Relaxed crystal structures

CaCdZn2S4 (I-42m), relaxed in r2SCAN:
{"group": "I-42m", "cell": {"a": 5.648, "c": 11.766}, "sites": [["Ca", "2a", 0, 0, 0], ["Cd", "2b", 0, 0, 0.5], ["Zn", "4d", 0, 0.5, 0.25], ["S", "8i", 0.2608, 0.2608, 0.1422]]}

CaHgZn2S4 (I-42m), relaxed in r2SCAN:
{"group": "I-42m", "cell": {"a": 5.608, "c": 11.974}, "sites": [["Ca", "2a", 0, 0, 0], ["Hg", "2b", 0, 0, 0.5], ["Zn", "4d", 0, 0.5, 0.25], ["S", "8i", 0.2591, 0.2591, 0.1434]]}

MgHgZn2Se4 (I-42m), relaxed in r2SCAN:
{"group": "I-42m", "cell": {"a": 5.818, "c": 11.874}, "sites": [["Mg", "2a", 0, 0, 0], ["Hg", "2b", 0, 0, 0.5], ["Zn", "4d", 0, 0.5, 0.25], ["Se", "8i", 0.2419, 0.2419, 0.135]]}

SrCdZn2S4 (I-42m), relaxed in r2SCAN:
{"group": "I-42m", "cell": {"a": 5.747, "c": 11.867}, "sites": [["Sr", "2a", 0, 0, 0], ["Cd", "2b", 0, 0, 0.5], ["Zn", "4d", 0, 0.5, 0.25], ["S", "8i", 0.2717, 0.2717, 0.1468]]}
